Relaxed structures from a DFT study of the aqueous equilibrium [TaO(OH)3(H2O)2] + C5H2F6O2 ⇌ [Ta(C5HF6O2)(OH)4] + 2 H2O; ligand, in any protonation state: hexafluoroacetylacetonate

They can include metastable forms and fragments. Learned potentials proposed many of the starting structures.

A dissolved species (5 C, 6 F, 5 H, 6 O and 1 Ta atoms, singlet), relaxed in B3LYP-D4 in a continuum of water:
23
pbc="F F F"
Ta 1.851 -0.491 0.693
F -3.627 0.567 1.18
C -2.533 0.025 1.729
F -2.294 0.661 2.888
F -2.813 -1.259 2.022
C -1.293 0.096 0.811
O -0.233 -0.281 1.375
C -1.446 0.529 -0.51
C -0.35 0.573 -1.376
C -0.557 1.025 -2.838
F 0.224 2.083 -3.116
F -0.207 0.033 -3.678
F -1.822 1.365 -3.11
O 0.843 0.268 -1.118
H -2.428 0.826 -0.868
O 1.168 -2.169 0.036
O 2.377 -1.108 2.431
O 3.518 -0.525 -0.255
O 1.909 1.382 1.135
H 0.315 -2.395 -0.362
H 2.328 -2.032 2.724
H 3.815 -1.259 -0.815
H 1.253 2.086 1.022

A dissolved species (5 C, 6 F, 7 H, 7 O and 1 Ta atoms, singlet), relaxed in B3LYP-D4 in a continuum of water:
26
pbc="F F F"
Ta 1.959 -0.044 -1.331
F 0.321 -2.986 0.564
C 0.233 -2.12 1.594
F 1.437 -2.09 2.193
F -0.644 -2.629 2.472
C -0.152 -0.716 1.081
O 0.777 -0.136 0.437
C -1.412 -0.229 1.365
C -1.879 1.052 0.944
C -3.298 1.428 1.473
F -4.226 0.568 1.007
F -3.655 2.657 1.094
F -3.349 1.382 2.819
O -1.321 1.89 0.232
H -2.075 -0.841 1.973
O 2.754 0.406 -3.024
O 2.927 1.266 -0.307
O 0.56 1.716 -1.654
O 0.491 -1.045 -2.086
O 3.071 -1.536 -0.85
H -0.116 1.774 -0.925
H 2.45 0.078 -3.884
H 2.649 1.953 0.316
H 0.054 1.676 -2.482
H -0.458 -1.024 -1.9
H 2.901 -2.45 -1.124

A dissolved species (5 C, 6 F, 5 H, 6 O and 1 Ta atoms, singlet), relaxed in B3LYP-D4 in a continuum of water:
23
pbc="F F F"
Ta 1.809 0.145 0.92
F -2.926 0.669 2.225
C -2.584 1.268 1.068
F -3.644 1.218 0.253
F -2.332 2.558 1.339
C -1.331 0.585 0.477
O -0.288 0.788 1.151
C -1.458 -0.184 -0.684
C -0.353 -0.857 -1.214
C -0.527 -1.716 -2.484
F -0.189 -2.993 -2.228
F -1.778 -1.71 -2.96
F 0.287 -1.27 -3.458
O 0.825 -0.86 -0.772
H -2.426 -0.271 -1.17
O 2.289 1.159 2.476
O 3.495 -0.623 0.419
O 1.174 -1.4 1.877
O 1.831 1.61 -0.333
H 2.491 2.107 2.479
H 4.111 -0.223 -0.214
H 0.349 -1.902 1.813
H 1.173 1.901 -0.981

A dissolved species (5 C, 6 F, 7 H, 7 O and 1 Ta atoms, singlet), relaxed in B3LYP-D4 in a continuum of water:
26
pbc="F F F"
Ta 2.155 0.866 -0.412
F -2.97 2.208 -0.143
C -1.651 2.106 -0.361
F -1.397 2.634 -1.571
F -1.03 2.88 0.552
C -1.119 0.657 -0.274
O 0.063 0.519 -0.71
C -1.952 -0.318 0.246
C -1.563 -1.675 0.421
C -2.663 -2.67 0.895
F -2.844 -3.626 -0.037
F -3.856 -2.102 1.127
F -2.278 -3.284 2.029
O -0.459 -2.205 0.241
H -2.967 -0.038 0.515
O 4.045 0.746 -0.081
O 1.621 0.912 1.437
O 2.039 -1.361 -0.028
O 2.032 2.749 -0.783
O 2.26 0.312 -2.253
H 1.091 -1.663 0.052
H 4.454 0.757 0.797
H 0.935 0.444 1.934
H 2.444 -1.914 -0.716
H 1.832 3.423 -0.116
H 1.778 -0.356 -2.761

A dissolved species with 12 outer waters (5 C, 6 F, 29 H, 18 O and 1 Ta atoms, singlet), relaxed in B3LYP-D4 in a continuum of water:
59
pbc="F F F"
Ta -0.024 0.06 1.528
F -5.575 0.665 1.328
C -4.518 0.11 1.934
F -4.554 0.465 3.23
F -4.666 -1.227 1.877
C -3.171 0.518 1.303
O -2.176 0.057 1.927
C -3.167 1.308 0.154
C -1.962 1.7 -0.451
C -2.021 2.556 -1.736
F -1.131 3.557 -1.681
F -1.71 1.794 -2.803
F -3.23 3.09 -1.956
O -0.798 1.411 -0.089
H -4.111 1.634 -0.273
O -0.562 -1.27 0.217
O 0.32 -1.138 2.962
O 1.754 0.185 0.769
O -0.016 1.701 2.5
H -1.437 -1.64 -0.052
H 0.603 -2.068 2.703
H 2.115 -0.683 0.41
H -0.4 2.599 2.302
O 1.361 0.683 -3.256
H 1.668 1.261 -2.517
H 2.122 0.615 -3.852
O 4.357 0.857 1.519
H 4.556 1.757 1.219
H 3.395 0.742 1.351
O -1.255 -4.469 0.971
H -1.797 -3.883 0.397
H -1.196 -5.307 0.489
O 2.662 -2.159 -0.094
H 3.615 -1.937 -0.233
H 2.222 -2.161 -0.971
O 5.237 -1.214 -0.106
H 5.009 -0.419 0.434
H 5.561 -0.863 -0.949
O 2.173 2.186 -1.058
H 3.135 2.285 -1.122
H 2.036 1.473 -0.386
O -2.679 -2.667 -0.65
H -3.612 -2.407 -0.628
H -2.417 -2.728 -1.606
O 1.142 -3.475 1.974
H 1.689 -3.116 1.243
H 0.329 -3.834 1.545
O -0.894 4.104 1.74
H -0.132 4.316 1.142
H -0.881 4.79 2.424
O -1.609 -2.728 -3.147
H -1.473 -3.618 -3.504
H -0.708 -2.416 -2.875
O 0.755 -1.766 -2.125
H 0.977 -0.899 -2.543
H 0.298 -1.53 -1.28
O 1.238 4.544 0.081
H 1.99 4.894 0.581
H 1.566 3.701 -0.315

A dissolved species with 12 outer waters (5 C, 6 F, 29 H, 18 O and 1 Ta atoms, singlet), relaxed in B3LYP-D4 in a continuum of water:
59
pbc="F F F"
Ta 1.739 0.474 0.592
F -2.582 3.461 2.341
C -2.123 2.201 2.276
F -1.756 1.832 3.507
F -3.151 1.415 1.898
C -0.955 2.06 1.274
O -0.095 1.198 1.58
C -0.983 2.854 0.12
C 0.004 2.72 -0.854
C -0.057 3.597 -2.12
F 1.026 4.394 -2.179
F -0.054 2.828 -3.221
F -1.144 4.377 -2.167
O 0.998 1.943 -0.836
H -1.791 3.566 -0.023
O 0.41 -0.723 -0.221
O 2.133 -0.773 2.041
O 3.124 0.057 -0.623
O 2.464 1.97 1.557
H -0.546 -0.864 0.005
H 2.068 -1.723 1.852
H 3.033 -0.525 -1.449
H 3.433 2.065 1.788
O -2.114 -1.529 3.006
H -2.273 -2.439 3.296
H -1.25 -1.275 3.417
O 5.075 2.232 2.081
H 5.326 1.764 2.892
H 5.433 1.679 1.34
O -4.96 -0.302 -2.738
H -4.025 -0.028 -2.558
H -4.893 -1.021 -3.383
O -2.164 -1.34 0.295
H -2.145 -1.422 1.284
H -2.015 -2.251 -0.062
O 1.206 -3.202 -1.027
H 1.708 -3.674 -0.345
H 0.987 -2.321 -0.631
O 0.265 -0.748 4.138
H 0.954 -0.719 3.437
H 0.602 -1.377 4.793
O -1.533 -3.792 -0.783
H -0.566 -3.69 -0.944
H -1.921 -3.94 -1.658
O 5.766 0.767 -0.119
H 6.263 -0.047 0.053
H 4.854 0.468 -0.337
O 2.753 -1.501 -2.69
H 2.351 -2.26 -2.213
H 1.978 -1.066 -3.096
O -2.487 0.47 -1.905
H -2.405 -0.06 -1.086
H -1.684 0.235 -2.415
O -0.001 -0.496 -2.965
H 0.192 -0.578 -2.002
H -0.301 -1.379 -3.228
O -5.019 -1.287 -0.07
H -4.052 -1.29 0.085
H -5.103 -0.984 -1
